Relaxed structures from a DFT study of the (105)[010] symmetric tilt grain boundary in C11b MoSi2

They can include metastable forms and reference structures, such as a clean host or a free molecule. Learned potentials proposed many of the starting structures, and made any amorphous part.

One form of the boundary (MoSi2), relaxed in r2SCAN:
{"group": "Cmcm", "cell": {"a": 3.202, "b": 17.816, "c": 25.77}, "sites": [["Mo", "4c", 0, 0.2806, 0.75], ["Mo", "8f", 0, 0.0808, 0.0262], ["Mo", "8f", 0, 0.2431, 0.0828], ["Mo", "8f", 0, 0.4034, 0.1377], ["Mo", "8f", 0, 0.4346, 0.6852], ["Si", "4c", 0, 0.1049, 0.25], ["Si", "4c", 0, 0.333, 0.25], ["Si", "8f", 0, 0.0153, 0.1157], ["Si", "8f", 0, 0.0467, 0.7052], ["Si", "8f", 0, 0.1461, 0.5653], ["Si", "8f", 0, 0.1804, 0.1722], ["Si", "8f", 0, 0.2065, 0.6593], ["Si", "8f", 0, 0.3062, 0.5098], ["Si", "8f", 0, 0.3696, 0.5984], ["Si", "8f", 0, 0.4673, 0.0448]]}

One form of the boundary (MoSi2), relaxed in r2SCAN:
{"group": "Cmcm", "cell": {"a": 3.202, "b": 17.816, "c": 25.771}, "sites": [["Mo", "4c", 0, 0.2806, 0.25], ["Mo", "8f", 0, 0.0808, 0.5262], ["Mo", "8f", 0, 0.2431, 0.5829], ["Mo", "8f", 0, 0.4034, 0.6377], ["Mo", "8f", 0, 0.4346, 0.1852], ["Si", "4c", 0, 0.1049, 0.75], ["Si", "4c", 0, 0.333, 0.75], ["Si", "8f", 0, 0.0153, 0.6157], ["Si", "8f", 0, 0.0468, 0.2052], ["Si", "8f", 0, 0.1461, 0.0652], ["Si", "8f", 0, 0.1804, 0.6722], ["Si", "8f", 0, 0.2066, 0.1593], ["Si", "8f", 0, 0.3062, 0.0098], ["Si", "8f", 0, 0.3696, 0.0984], ["Si", "8f", 0, 0.4673, 0.5449]]}

One form of the boundary (MoSi2), relaxed in r2SCAN:
{"group": "Cmc2_1", "cell": {"a": 3.202, "b": 17.816, "c": 25.984}, "sites": [["Mo", "4a", 0, 0.071, 0.483], ["Mo", "4a", 0, 0.0912, 0.9293], ["Mo", "4a", 0, 0.2318, 0.5373], ["Mo", "4a", 0, 0.2525, 0.8724], ["Mo", "4a", 0, 0.2813, 0.2021], ["Mo", "4a", 0, 0.3929, 0.5905], ["Mo", "4a", 0, 0.4116, 0.8231], ["Mo", "4a", 0, 0.4238, 0.2715], ["Mo", "4a", 0, 0.4464, 0.1439], ["Si", "4a", 0, 0.0054, 0.5714], ["Si", "4a", 0, 0.0216, 0.8379], ["Si", "4a", 0, 0.0578, 0.1595], ["Si", "4a", 0, 0.1058, 0.7066], ["Si", "4a", 0, 0.1357, 0.3906], ["Si", "4a", 0, 0.1563, 0.0184], ["Si", "4a", 0, 0.1711, 0.6266], ["Si", "4a", 0, 0.1874, 0.783], ["Si", "4a", 0, 0.1971, 0.2967], ["Si", "4a", 0, 0.2172, 0.11], ["Si", "4a", 0, 0.2961, 0.4447], ["Si", "4a", 0, 0.317, 0.9644], ["Si", "4a", 0, 0.3267, 0.6851], ["Si", "4a", 0, 0.3615, 0.3572], ["Si", "4a", 0, 0.381, 0.0539], ["Si", "4a", 0, 0.4482, 0.7306], ["Si", "4a", 0, 0.4577, 0.4994], ["Si", "4a", 0, 0.4782, 0.9103]]}

One form of the boundary (MoSi2), relaxed in r2SCAN:
{"group": "Cmc2_1", "cell": {"a": 3.202, "b": 17.816, "c": 26.014}, "sites": [["Mo", "4a", 0, 0.0767, 0.6065], ["Mo", "4a", 0, 0.0848, 0.0558], ["Mo", "4a", 0, 0.2391, 0.6664], ["Mo", "4a", 0, 0.2465, 0.0017], ["Mo", "4a", 0, 0.2732, 0.3377], ["Mo", "4a", 0, 0.4066, 0.717], ["Mo", "4a", 0, 0.4073, 0.944], ["Mo", "4a", 0, 0.4288, 0.3966], ["Mo", "4a", 0, 0.4371, 0.2675], ["Si", "4a", 0, 0.013, 0.6981], ["Si", "4a", 0, 0.0208, 0.9656], ["Si", "4a", 0, 0.0381, 0.375], ["Si", "4a", 0, 0.048, 0.2856], ["Si", "4a", 0, 0.1146, 0.8284], ["Si", "4a", 0, 0.1417, 0.5183], ["Si", "4a", 0, 0.1493, 0.1505], ["Si", "4a", 0, 0.1815, 0.9129], ["Si", "4a", 0, 0.2058, 0.4299], ["Si", "4a", 0, 0.292, 0.7686], ["Si", "4a", 0, 0.3004, 0.241], ["Si", "4a", 0, 0.3037, 0.5753], ["Si", "4a", 0, 0.309, 0.0932], ["Si", "4a", 0, 0.3354, 0.8581], ["Si", "4a", 0, 0.3663, 0.4852], ["Si", "4a", 0, 0.3833, 0.1756], ["Si", "4a", 0, 0.4624, 0.6265], ["Si", "4a", 0, 0.4729, 0.0367]]}

One form of the boundary (MoSi2), relaxed in r2SCAN:
{"group": "Cmc2_1", "cell": {"a": 3.202, "b": 17.816, "c": 25.961}, "sites": [["Mo", "4a", 0, 0.0807, 0.4807], ["Mo", "4a", 0, 0.0813, 0.9275], ["Mo", "4a", 0, 0.2414, 0.5376], ["Mo", "4a", 0, 0.2434, 0.8728], ["Mo", "4a", 0, 0.2815, 0.2051], ["Mo", "4a", 0, 0.4015, 0.8178], ["Mo", "4a", 0, 0.403, 0.5865], ["Mo", "4a", 0, 0.4293, 0.27], ["Mo", "4a", 0, 0.4383, 0.1412], ["Si", "4a", 0, 0.0128, 0.8353], ["Si", "4a", 0, 0.0142, 0.569], ["Si", "4a", 0, 0.0533, 0.1548], ["Si", "4a", 0, 0.106, 0.7054], ["Si", "4a", 0, 0.1433, 0.3885], ["Si", "4a", 0, 0.1475, 0.0172], ["Si", "4a", 0, 0.1789, 0.7847], ["Si", "4a", 0, 0.1797, 0.627], ["Si", "4a", 0, 0.2067, 0.2989], ["Si", "4a", 0, 0.2079, 0.1119], ["Si", "4a", 0, 0.3055, 0.4446], ["Si", "4a", 0, 0.3074, 0.9638], ["Si", "4a", 0, 0.3229, 0.7241], ["Si", "4a", 0, 0.3707, 0.3573], ["Si", "4a", 0, 0.3715, 0.0528], ["Si", "4a", 0, 0.4528, 0.7223], ["Si", "4a", 0, 0.4672, 0.498], ["Si", "4a", 0, 0.4685, 0.9085]]}

The cleaved cell (18 Mo and 36 Si atoms), relaxed in r2SCAN:
54
Lattice="3.2018 0 0 -1.6009 8.908 0 0 0 38.7697" pbc="T T F"
Si 1.602 6.764 6.954
Mo 0.001 4.881 7.425
Si 1.602 2.952 7.817
Si 0.001 0.853 8.238
Mo 0.001 7.749 8.725
Si 1.602 5.736 9.209
Si 0.001 3.743 9.669
Mo 1.602 1.736 10.118
Si 1.602 8.631 10.551
Si 0.001 6.634 11.062
Mo 1.602 4.619 11.559
Si 0.001 2.617 11.986
Si 1.602 0.579 12.461
Mo 1.602 7.483 12.94
Si 0.001 5.482 13.402
Si 1.602 3.466 13.904
Mo 0.001 1.446 14.321
Si 0.001 8.336 14.78
Si 1.602 6.318 15.318
Mo 0.001 4.343 15.79
Si 1.602 2.328 16.178
Si 0.001 0.278 16.618
Mo 0.001 7.195 17.185
Si 1.602 5.235 17.75
Si 0.001 3.219 18.084
Mo 1.602 1.167 18.416
Si 1.602 8.072 18.927
Si 0.001 1.868 20.087
Mo 1.602 3.905 20.09
Si 0.001 5.933 20.124
Si 1.602 8.08 21.239
Mo 1.602 1.165 21.757
Si 0.001 3.213 22.094
Si 1.602 5.227 22.429
Mo 0.001 7.188 22.971
Si 0.001 0.276 23.554
Si 1.602 2.324 24
Mo 0.001 4.338 24.387
Si 1.602 6.315 24.849
Si 0.001 8.334 25.387
Mo 0.001 1.447 25.853
Si 1.602 3.463 26.283
Si 0.001 5.486 26.767
Mo 1.602 7.483 27.21
Si 1.602 0.599 27.716
Si 0.001 2.599 28.215
Mo 1.602 4.613 28.638
Si 0.001 6.612 29.098
Si 1.602 8.606 29.562
Mo 1.602 1.714 30.045
Si 0.001 3.727 30.522
Si 1.602 5.819 30.947
Mo 0.001 7.749 31.343
Si 0.001 0.725 31.816
